Relaxed point defects in MoSe2 (R3m)

Each is one defect in a periodic cell, named by the atoms that it adds and removes. Nearby atoms may have rearranged, and its site needn't be the most stable one. Unless it was free, the lattice is the bulk crystal's, which may come from another functional.

O in place of one Se atom (Mo32OSe63), relaxed in r2SCAN+rVV10:
96
Lattice="-13.2329 0 0 -6.6165 -11.46 0 -6.6165 -3.82 13.0662" pbc="T T T"
Se -11.586 -0.949 1.65
Se -6.616 -9.558 1.65
Se -16.543 -9.549 1.65
Se -13.233 -9.548 1.653
Se -9.924 -9.549 1.651
Se -14.887 -6.683 1.653
Se -11.578 -6.683 1.653
Se -8.269 -6.686 1.656
Se -4.964 -6.687 1.655
Se -13.233 -3.817 1.651
Se -9.927 -3.815 1.656
Se -6.617 -3.819 1.656
Se -3.307 -3.816 1.655
Se -8.274 -0.952 1.655
Se -4.959 -0.953 1.656
Se -1.646 -0.949 1.651
Se -16.622 -11.452 4.895
Se -13.231 -11.461 4.869
Se -9.843 -11.454 4.897
Se -18.229 -8.669 4.895
Se -8.235 -8.671 4.897
Se -14.895 -8.6 4.863
Se -11.57 -8.6 4.863
Se -16.541 -5.729 4.869
Se -13.232 -5.72 4.862
Se -9.924 -5.73 4.869
Se -6.616 -5.745 4.878
Se -8.284 -2.857 4.878
Se -4.949 -2.857 4.879
Se -14.84 -2.797 4.897
Se -11.627 -2.796 4.897
O -19.85 -11.459 5.569
Mo -23.142 -13.361 6.545
Mo -16.557 -13.359 6.544
Mo -13.233 -13.367 6.528
Mo -14.899 -10.499 6.526
Mo -11.567 -10.499 6.527
Mo -19.849 -7.658 6.544
Mo -16.543 -7.653 6.526
Mo -9.923 -7.653 6.526
Mo -13.233 -7.639 6.521
Mo -18.193 -4.776 6.528
Mo -14.876 -4.766 6.527
Mo -11.59 -4.766 6.526
Mo -8.274 -4.776 6.528
Mo -19.85 -13.249 6.6
Mo -21.4 -10.564 6.599
Mo -18.299 -10.564 6.599
Se -13.233 -11.457 8.182
Se -16.551 -11.448 8.197
Se -9.914 -11.448 8.198
Se -18.19 -8.609 8.198
Se -14.886 -8.594 8.182
Se -11.579 -8.594 8.184
Se -8.275 -8.608 8.197
Se -16.539 -5.731 8.182
Se -13.233 -5.729 8.183
Se -9.928 -5.732 8.18
Se -6.617 -5.731 8.19
Se -14.872 -2.862 8.198
Se -11.593 -2.862 8.196
Se -8.272 -2.865 8.19
Se -4.961 -2.864 8.19
Se -19.849 -11.46 8.398
Se -23.159 -13.369 11.402
Se -19.849 -13.374 11.408
Se -16.541 -13.369 11.402
Se -13.233 -13.366 11.396
Se -21.508 -10.501 11.408
Se -18.19 -10.5 11.408
Se -14.887 -10.502 11.404
Se -11.579 -10.502 11.404
Se -19.85 -7.638 11.402
Se -16.54 -7.639 11.404
Se -13.233 -7.639 11.404
Se -9.927 -7.639 11.404
Se -18.193 -4.775 11.396
Se -14.885 -4.774 11.404
Se -11.58 -4.775 11.405
Se -8.273 -4.775 11.397
Mo -6.617 -3.818 13.048
Mo -21.505 -12.414 13.059
Mo -18.195 -12.413 13.059
Mo -14.886 -12.414 13.059
Mo -11.581 -12.414 13.058
Mo -19.85 -9.547 13.059
Mo -16.538 -9.546 13.064
Mo -13.233 -9.548 13.062
Mo -9.928 -9.547 13.064
Mo -18.196 -6.681 13.058
Mo -14.888 -6.683 13.062
Mo -11.58 -6.683 13.062
Mo -8.271 -6.681 13.059
Mo -16.543 -3.82 13.058
Mo -13.233 -3.821 13.064
Mo -9.923 -3.819 13.059
